Relaxed structures: Cu3Al with Ni on 9 of 18 Cu sites

The cell and atoms relaxed within their starting symmetry. The learned potential PET-MAD chose the sites of any additives.

The crystal (Al6Cu9Ni9), relaxed in r2SCAN:
24
Lattice="5.9543 0.0479 -0.0871 2.7956 5.9849 0.0603 0.354 1.3725 7.753" pbc="T T T"
Cu 5.411 1.427 0.13
Cu 6.366 5.735 0.489
Al 3.843 5.507 0.843
Cu 1.966 3.831 1.135
Ni 5.383 3.637 1.431
Al 3.589 1.93 1.757
Cu 0.988 1.755 2.133
Ni 7.951 6.073 2.391
Ni 5.356 5.869 2.769
Cu 3.577 4.151 3.074
Al 6.889 4.041 3.37
Ni 5.133 2.309 3.671
Cu 2.572 2.088 4.053
Al 3.531 6.356 4.419
Cu 6.928 6.228 4.667
Ni 5.115 4.538 4.987
Ni 2.569 4.292 5.356
Cu 6.716 2.668 5.587
Al 4.138 2.458 5.955
Ni 5.124 6.757 6.307
Ni 8.526 6.588 6.607
Al 6.708 4.918 6.856
Cu 4.135 4.674 7.26
Ni 2.324 3 7.588
